Relaxed structures: C2/m CuAl(001) on P4/nmm BaHfN2(001)

2 cells of CuAl(001) on 3 of BaHfN2(001), with [010] along [100]; the film is strained by +3.7% and +1.5% in the plane and −1.9% along its normal. The learned potential PET-MAD placed the film on the substrate, for up to three pairs of terminations. DFT then relaxed up to 6 Å on each side of the interface, with the rest of the substrate held and the rest of the film rigid, and the same atoms of each slab alone.

The interface (30 Al, 18 Ba, 30 Cu, 18 Hf and 36 N atoms), relaxed in r2SCAN+rVV10:
132
Lattice="4.1228 0 0 0 12.3684 0 0 0 53.76" pbc="T T F"
Ba 0.004 2.057 7.022
Ba 0.004 6.18 7.022
Ba 0.004 10.303 7.022
N 2.055 4.116 7.37
N 2.055 8.239 7.37
N 2.055 12.362 7.37
Hf 2.061 4.12 9.334
Hf 2.061 8.243 9.334
Hf 2.061 12.366 9.334
N 2.062 2.059 10.056
N 0 4.122 10.055
N 2.062 6.182 10.056
N 0 8.244 10.055
N 2.062 10.305 10.056
N 0 12.367 10.055
Hf 0.001 2.061 10.766
Hf 0.001 6.183 10.766
Hf 0.001 10.306 10.766
N 0 2.061 12.745
N 0 6.184 12.745
N 0 10.307 12.745
Ba 2.061 0 12.962
Ba 2.061 4.123 12.962
Ba 2.061 8.246 12.962
Ba 0 2.061 15.494
Ba 0 6.184 15.494
Ba 0 10.307 15.494
N 2.061 0 15.711
N 2.061 4.123 15.711
N 2.061 8.246 15.711
Hf 2.061 0 17.691
Hf 2.061 4.123 17.691
Hf 2.061 8.246 17.691
N 0 0 18.406
N 2.061 2.061 18.406
N 0 4.123 18.406
N 2.061 6.184 18.406
N 0 8.246 18.406
N 2.061 10.307 18.406
Hf 0 2.061 19.12
Hf 0 6.184 19.12
Hf 0 10.307 19.12
N 0 2.061 21.1
N 0 6.184 21.1
N 0 10.307 21.1
Ba 2.061 0 21.318
Ba 2.061 4.123 21.318
Ba 2.061 8.246 21.318
Ba 0 2.061 23.85
Ba 0 6.184 23.85
Ba 0 10.307 23.85
N 2.061 0 24.067
N 2.061 4.123 24.067
N 2.061 8.246 24.067
Hf 2.063 4.127 26.026
Hf 2.063 8.247 26.04
Hf 2.063 12.361 26.041
N 0.002 4.127 26.749
N 2.063 10.304 26.739
N 0.002 0.009 26.776
N 2.063 2.068 26.771
N 2.063 6.179 26.78
N 0.002 8.229 26.754
Hf 0.002 2.056 27.479
Hf 0.002 6.201 27.49
Hf 0.003 10.29 27.487
Ba 2.065 4.125 29.323
N 0.005 10.273 29.439
N 0.003 2.116 29.475
N 0.004 6.13 29.484
Ba 2.065 0.014 29.59
Ba 2.066 8.251 29.718
Al 0.004 2.482 31.404
Al 0.005 5.73 31.395
Cu 0.007 10.301 31.524
Cu 2.05 4.127 32.098
Al 2.069 11.515 32.44
Al 2.072 9.037 32.693
Cu 0.008 0.307 32.84
Cu 2.073 6.397 32.821
Cu 2.07 1.821 32.919
Cu 0.011 7.886 33.059
Al 0.012 10.272 34.18
Al 0.017 5.836 34.369
Al 2.079 3.842 34.483
Al 2.076 0.118 34.746
Al 0.015 1.968 34.703
Al 2.08 7.851 34.94
Cu 2.076 10.223 35.892
Cu 0.016 4.054 36.007
Cu 2.077 5.685 36.12
Cu 0.015 11.91 36.081
Cu 0.015 1.842 37.332
Al 2.077 3.303 37.291
Cu 2.077 8.026 37.332
Al 0.016 9.487 37.291
Al 2.076 0.383 37.37
Al 0.015 6.567 37.37
Cu 0.016 4.138 38.58
Cu 2.077 10.322 38.58
Cu 2.075 5.806 38.662
Cu 0.014 11.99 38.662
Al 0.016 1.795 39.861
Al 2.078 7.98 39.861
Al 2.077 3.866 40.083
Al 0.016 10.05 40.083
Al 0.013 5.932 40.307
Al 2.074 12.116 40.307
Cu 2.077 1.923 41.503
Cu 0.016 8.107 41.503
Cu 0.015 3.593 41.585
Cu 2.076 9.777 41.585
Al 0.016 1.162 42.821
Cu 0.013 5.881 42.827
Al 2.077 7.346 42.821
Cu 2.075 12.066 42.827
Al 2.077 4.43 42.885
Al 0.015 10.614 42.885
Cu 2.076 1.95 44.063
Cu 0.013 3.604 44.06
Cu 0.015 8.135 44.063
Cu 2.075 9.789 44.06
Al 0.012 5.685 45.365
Al 2.074 11.87 45.365
Al 0.015 1.947 45.747
Al 2.077 8.132 45.747
Al 2.073 3.776 45.795
Al 0.012 9.96 45.795
Cu 2.075 5.998 46.721
Cu 0.014 12.182 46.721
Cu 2.077 1.42 46.802
Cu 0.016 7.604 46.802

The strained slab of C2/m CuAl(001) alone (30 Al and 30 Cu atoms), relaxed in r2SCAN+rVV10:
60
Lattice="4.1228 0 0 0 12.3684 0 0 0 28" pbc="T T F"
Cu 2.081 4.068 6.58
Al 0.019 5.446 6.574
Cu 0.019 10.252 6.58
Al 2.081 11.63 6.574
Al 0.019 2.696 6.763
Al 2.081 8.88 6.763
Cu 0.02 0.154 7.624
Cu 2.081 6.338 7.624
Cu 2.081 1.763 7.717
Cu 0.019 7.947 7.716
Al 2.082 3.929 9.013
Al 0.021 10.113 9.013
Al 0.02 6.039 9.235
Al 2.082 12.223 9.235
Al 0.021 1.877 9.475
Al 2.082 8.062 9.475
Cu 0.021 4.064 10.655
Cu 2.082 5.743 10.711
Cu 2.082 10.248 10.654
Cu 0.02 11.927 10.711
Al 2.083 3.304 11.929
Al 0.021 9.488 11.929
Al 2.082 0.384 12.008
Cu 0.021 1.843 11.969
Al 0.02 6.568 12.008
Cu 2.082 8.027 11.969
Cu 0.021 4.139 13.218
Cu 2.083 10.323 13.218
Cu 2.081 5.807 13.3
Cu 0.019 11.991 13.3
Al 0.022 1.797 14.499
Al 2.083 7.981 14.499
Al 2.083 3.867 14.721
Al 0.021 10.052 14.721
Al 0.018 5.933 14.945
Al 2.079 12.117 14.945
Cu 2.083 1.924 16.141
Cu 0.021 8.109 16.141
Cu 0.021 3.594 16.223
Cu 2.082 9.778 16.223
Al 0.021 1.163 17.459
Al 2.082 4.431 17.523
Cu 0.019 5.883 17.465
Al 2.083 7.348 17.459
Al 0.021 10.615 17.523
Cu 2.08 12.067 17.465
Cu 2.082 1.952 18.701
Cu 0.019 3.606 18.698
Cu 0.02 8.136 18.701
Cu 2.08 9.79 18.698
Al 0.018 5.686 20.002
Al 2.079 11.871 20.002
Al 0.021 1.949 20.385
Al 2.079 3.777 20.432
Al 2.082 8.133 20.385
Al 0.017 9.961 20.432
Cu 2.083 1.421 21.44
Cu 2.08 5.999 21.359
Cu 0.021 7.605 21.44
Cu 0.019 12.184 21.359

The interface (30 Al, 18 Ba, 30 Cu, 18 Hf and 36 N atoms), relaxed in r2SCAN+rVV10:
132
Lattice="4.1228 0 0 0 12.3684 0 0 0 53.76" pbc="T T F"
Ba 0.004 2.057 6.967
Ba 0.004 6.18 6.967
Ba 0.004 10.303 6.967
N 2.055 4.116 7.316
N 2.055 8.239 7.316
N 2.055 12.362 7.316
Hf 2.061 4.12 9.279
Hf 2.061 8.243 9.279
Hf 2.061 12.366 9.279
N 2.062 2.059 10.002
N 0 4.122 10
N 2.062 6.182 10.002
N 0 8.244 10
N 2.062 10.305 10.002
N 0 12.367 10
Hf 0.001 2.061 10.711
Hf 0.001 6.183 10.711
Hf 0.001 10.306 10.711
N 0 2.061 12.69
N 0 6.184 12.69
N 0 10.307 12.69
Ba 2.061 0 12.908
Ba 2.061 4.123 12.908
Ba 2.061 8.246 12.908
Ba 0 2.061 15.439
Ba 0 6.184 15.439
Ba 0 10.307 15.439
N 2.061 0 15.657
N 2.061 4.123 15.657
N 2.061 8.246 15.657
Hf 2.061 0 17.637
Hf 2.061 4.123 17.637
Hf 2.061 8.246 17.637
N 0 0 18.351
N 2.061 2.061 18.351
N 0 4.123 18.351
N 2.061 6.184 18.351
N 0 8.246 18.351
N 2.061 10.307 18.351
Hf 0 2.061 19.066
Hf 0 6.184 19.066
Hf 0 10.307 19.066
N 0 2.061 21.046
N 0 6.184 21.046
N 0 10.307 21.046
Ba 2.061 0 21.264
Ba 2.061 4.123 21.264
Ba 2.061 8.246 21.264
Ba 0 2.061 23.795
Ba 0 6.184 23.795
Ba 0 10.307 23.795
N 2.061 0 24.013
N 2.061 4.123 24.013
N 2.061 8.246 24.013
Hf 2.066 0.033 25.979
Hf 2.062 4.128 26.009
Hf 2.066 8.217 25.976
N 2.074 10.313 26.585
N 0.004 0.05 26.696
N 0.002 4.13 26.735
N 2.065 6.169 26.741
N 0.003 8.201 26.653
N 2.062 2.085 26.769
Hf 0.019 10.293 27.282
Hf 4.117 2.089 27.499
Hf 0.003 6.191 27.478
N 0.024 10.301 29.202
N 4.075 2.097 29.492
N 4.093 6.252 29.462
Ba 2.115 12.19 29.473
Ba 2.204 8.422 29.695
Ba 2.033 4.082 29.794
Cu 0.021 6.243 31.379
Cu 4.01 2.002 31.475
Cu 1.777 0.458 32.158
Cu 1.21 8.201 32.455
Al 2.054 6.03 32.814
Al 4.031 4.211 32.902
Al 1.668 10.527 32.966
Al 3.839 0.117 33.129
Al 1.976 2.446 33.294
Al 3.319 8.474 33.553
Cu 1.9 4.477 34.644
Cu 3.988 6.136 34.578
Cu 3.871 10.657 34.681
Cu 1.817 12.338 34.734
Al 3.944 3.688 35.83
Al 1.847 9.841 35.85
Cu 1.872 2.212 35.898
Al 1.894 6.86 35.856
Al 3.914 0.731 35.994
Cu 3.938 8.346 35.952
Cu 1.871 4.471 37.167
Cu 3.931 6.139 37.249
Cu 3.933 10.655 37.167
Cu 1.87 12.323 37.249
Al 1.872 2.129 38.448
Al 3.934 8.313 38.448
Al 3.933 4.199 38.67
Al 1.872 10.384 38.67
Al 3.93 0.081 38.894
Al 1.869 6.265 38.894
Cu 3.933 2.257 40.09
Cu 1.872 8.441 40.09
Cu 1.871 3.926 40.172
Cu 3.932 10.11 40.172
Cu 3.933 0.036 41.423
Al 1.872 1.497 41.383
Cu 1.871 6.22 41.423
Al 3.933 7.681 41.383
Al 3.932 4.761 41.462
Al 1.871 10.945 41.462
Cu 3.932 2.322 42.681
Cu 1.869 3.995 42.737
Cu 1.871 8.506 42.681
Cu 3.93 10.18 42.737
Al 3.934 0.006 43.901
Al 1.872 6.19 43.901
Al 1.874 2.025 44.144
Al 3.935 8.209 44.144
Al 3.931 4.134 44.379
Al 1.87 10.318 44.379
Cu 1.872 0.141 45.676
Cu 3.933 1.716 45.735
Cu 3.933 6.325 45.676
Cu 1.871 7.901 45.735
Al 1.872 5.383 46.632
Al 3.933 11.567 46.632
Al 1.872 2.604 46.833
Cu 3.932 4.004 46.817
Al 3.933 8.788 46.833
Cu 1.871 10.188 46.817

The strained slab of C2/m CuAl(001) alone (30 Al and 30 Cu atoms), relaxed in r2SCAN+rVV10:
60
Lattice="4.1228 0 0 0 12.3684 0 0 0 28" pbc="T T F"
Cu 1.914 0.493 6.592
Cu 3.976 2.048 6.636
Cu 3.976 6.677 6.592
Cu 1.914 8.232 6.637
Al 3.976 4.302 7.541
Al 1.914 6.042 7.531
Al 1.914 10.486 7.541
Al 3.976 12.226 7.53
Al 1.914 2.432 7.975
Al 3.976 8.616 7.975
Cu 1.915 4.49 9.303
Cu 3.976 6.158 9.273
Cu 3.976 10.674 9.303
Cu 1.915 12.343 9.273
Al 3.976 0.727 10.52
Cu 1.915 2.202 10.517
Al 3.977 3.675 10.461
Al 1.915 6.911 10.52
Cu 3.976 8.386 10.517
Al 1.915 9.859 10.461
Cu 1.916 4.504 11.775
Cu 3.978 10.688 11.775
Cu 3.976 6.171 11.857
Cu 1.914 12.355 11.857
Al 1.917 2.161 13.056
Al 3.978 8.345 13.056
Al 3.978 4.232 13.277
Al 1.916 10.416 13.277
Al 3.975 0.113 13.501
Al 1.913 6.297 13.501
Cu 3.978 2.289 14.697
Cu 1.916 8.473 14.697
Cu 1.916 3.958 14.78
Cu 3.977 10.142 14.78
Cu 3.978 0.068 16.031
Al 1.916 1.529 15.991
Cu 1.916 6.253 16.031
Al 3.978 7.713 15.991
Al 3.977 4.794 16.07
Al 1.915 10.978 16.07
Cu 3.977 2.354 17.288
Cu 1.913 4.028 17.344
Cu 1.916 8.538 17.288
Cu 3.975 10.212 17.344
Al 3.978 0.038 18.509
Al 1.917 6.222 18.509
Al 1.919 2.057 18.752
Al 3.98 8.241 18.752
Al 3.976 4.166 18.987
Al 1.914 10.35 18.987
Cu 1.917 0.173 20.283
Cu 3.978 1.749 20.343
Cu 3.978 6.357 20.283
Cu 1.916 7.933 20.343
Al 1.917 5.415 21.24
Al 3.978 11.599 21.24
Al 1.917 2.636 21.441
Cu 3.977 4.036 21.424
Al 3.978 8.82 21.441
Cu 1.916 10.22 21.424

The interface (30 Al, 18 Ba, 30 Cu, 18 Hf and 36 N atoms), relaxed in r2SCAN+rVV10:
132
Lattice="4.1228 0 0 0 12.3684 0 0 0 53.76" pbc="T T F"
Ba 0.004 2.057 6.98
Ba 0.004 6.18 6.98
Ba 0.004 10.303 6.98
N 2.055 4.116 7.329
N 2.055 8.239 7.329
N 2.055 12.362 7.329
Hf 2.061 4.12 9.293
Hf 2.061 8.243 9.293
Hf 2.061 12.366 9.293
N 2.062 2.059 10.015
N 0 4.122 10.013
N 2.062 6.182 10.015
N 0 8.244 10.013
N 2.062 10.305 10.015
N 0 12.367 10.013
Hf 0.001 2.061 10.725
Hf 0.001 6.183 10.725
Hf 0.001 10.306 10.725
N 0 2.061 12.703
N 0 6.184 12.703
N 0 10.307 12.703
Ba 2.061 0 12.921
Ba 2.061 4.123 12.921
Ba 2.061 8.246 12.921
Ba 0 2.061 15.453
Ba 0 6.184 15.453
Ba 0 10.307 15.453
N 2.061 0 15.67
N 2.061 4.123 15.67
N 2.061 8.246 15.67
Hf 2.061 0 17.65
Hf 2.061 4.123 17.65
Hf 2.061 8.246 17.65
N 0 0 18.365
N 2.061 2.061 18.365
N 0 4.123 18.365
N 2.061 6.184 18.365
N 0 8.246 18.365
N 2.061 10.307 18.365
Hf 0 2.061 19.079
Hf 0 6.184 19.079
Hf 0 10.307 19.079
N 0 2.061 21.059
N 0 6.184 21.059
N 0 10.307 21.059
Ba 2.061 0 21.277
Ba 2.061 4.123 21.277
Ba 2.061 8.246 21.277
Ba 0 2.061 23.808
Ba 0 6.184 23.808
Ba 0 10.307 23.808
N 2.061 0 24.026
N 2.061 4.123 24.026
N 2.061 8.246 24.026
Hf 2.062 4.161 25.99
Hf 2.062 8.242 26.026
Hf 2.062 12.333 25.987
N 2.062 2.063 26.587
N 0.001 4.175 26.689
N 0 12.32 26.686
N 2.062 6.203 26.787
N 0 8.24 26.761
N 2.062 10.286 26.767
Hf 0 2.063 27.273
Hf 0.001 6.193 27.526
Hf 0.001 10.294 27.506
N 0 2.061 29.191
Ba 2.062 0.188 29.523
Ba 2.058 3.924 29.544
N 0.001 6.152 29.519
N 0.001 10.344 29.492
Ba 2.064 8.239 29.807
Cu 0.002 10.52 31.442
Cu 0.002 5.994 31.482
Cu 2.066 4.66 32.263
Cu 2.065 11.869 32.252
Al 0.003 3.518 32.949
Cu 0.001 8.266 32.942
Al 2.063 9.608 32.937
Al 0.003 0.651 32.98
Al 2.063 6.907 32.985
Cu 2.065 2.094 33.054
Cu 0.002 10.611 34.08
Cu 0.001 5.986 34.184
Cu 2.063 12.308 34.532
Cu 2.063 4.234 34.554
Al 0.002 8.239 35.45
Al 2.064 2.009 35.629
Al 2.063 10.241 35.712
Al 0.002 4.123 35.813
Al 2.063 6.235 35.949
Al 0.002 12.331 36
Cu 0.003 2.156 37.2
Cu 2.064 8.34 37.2
Cu 2.063 3.825 37.282
Cu 0.002 10.009 37.282
Al 2.064 1.396 38.493
Cu 2.064 6.12 38.534
Al 0.003 7.58 38.493
Cu 0.002 12.304 38.534
Al 0.002 4.661 38.572
Al 2.063 10.845 38.572
Cu 0.003 2.231 39.782
Cu 2.064 8.416 39.782
Cu 2.062 3.899 39.864
Cu 0.001 10.083 39.864
Al 2.065 6.073 41.063
Al 0.003 12.257 41.063
Al 2.064 1.96 41.285
Al 0.003 8.144 41.285
Al 4.122 4.025 41.509
Al 2.061 10.209 41.509
Cu 2.065 0.013 42.704
Cu 0 1.692 42.741
Cu 0.003 6.197 42.704
Cu 2.062 7.876 42.741
Al 2.062 2.481 44.032
Cu 4.121 3.953 43.998
Al 2.065 5.436 43.97
Al 0.001 8.666 44.032
Cu 2.06 10.137 43.998
Al 0.003 11.62 43.97
Cu 2.065 0.028 45.317
Cu 0.003 6.213 45.317
Cu 0.001 1.708 45.358
Cu 2.063 7.892 45.358
Al 4.121 3.962 46.542
Al 2.059 10.146 46.542
Al 2.061 2.07 46.82
Al 2.063 5.826 46.794
Al 4.122 8.254 46.82
Al 0.001 12.01 46.794

The strained slab of C2/m CuAl(001) alone (30 Al and 30 Cu atoms), relaxed in r2SCAN+rVV10:
60
Lattice="4.1228 0 0 0 12.3684 0 0 0 28" pbc="T T F"
Cu 2.066 4.515 6.527
Cu 0.004 5.846 6.549
Cu 0.004 10.699 6.527
Cu 2.066 12.031 6.549
Al 0.004 0.639 7.52
Al 0.004 3.507 7.47
Al 2.066 6.823 7.521
Al 2.066 9.691 7.47
Cu 2.066 2.084 7.648
Cu 0.004 8.268 7.648
Cu 2.066 4.31 8.979
Cu 0.004 6.063 9.001
Cu 0.004 10.495 8.979
Cu 2.065 12.247 9.001
Al 2.066 2.011 10.174
Al 0.005 8.195 10.174
Al 0.004 4.063 10.355
Al 2.066 10.248 10.355
Al 0.004 0.014 10.576
Al 2.066 6.198 10.576
Cu 0.005 2.146 11.81
Cu 2.067 8.331 11.81
Cu 2.066 3.816 11.892
Cu 0.004 10 11.892
Al 2.067 1.387 13.103
Cu 2.066 6.11 13.143
Al 0.005 7.571 13.103
Cu 0.005 12.294 13.143
Al 0.004 4.651 13.182
Al 2.066 10.835 13.182
Cu 0.005 2.222 14.392
Cu 2.066 8.406 14.392
Cu 2.065 3.889 14.474
Cu 0.003 10.074 14.474
Al 2.067 6.064 15.673
Al 0.006 12.248 15.673
Al 2.067 1.95 15.895
Al 0.005 8.134 15.895
Al 0.002 4.016 16.119
Al 2.063 10.2 16.119
Cu 2.067 0.004 17.314
Cu 0.006 6.188 17.314
Cu 0.003 1.682 17.351
Cu 2.064 7.867 17.351
Al 2.065 2.472 18.642
Cu 0.001 3.943 18.607
Al 2.067 5.427 18.58
Al 0.004 8.656 18.642
Cu 2.062 10.128 18.607
Al 0.006 11.611 18.58
Cu 2.067 0.019 19.927
Cu 0.006 6.203 19.927
Cu 0.004 1.698 19.967
Cu 2.065 7.882 19.967
Al 0.001 3.952 21.152
Al 2.062 10.137 21.152
Al 2.063 2.06 21.43
Al 2.065 5.817 21.404
Al 0.002 8.244 21.43
Al 0.004 12.001 21.404
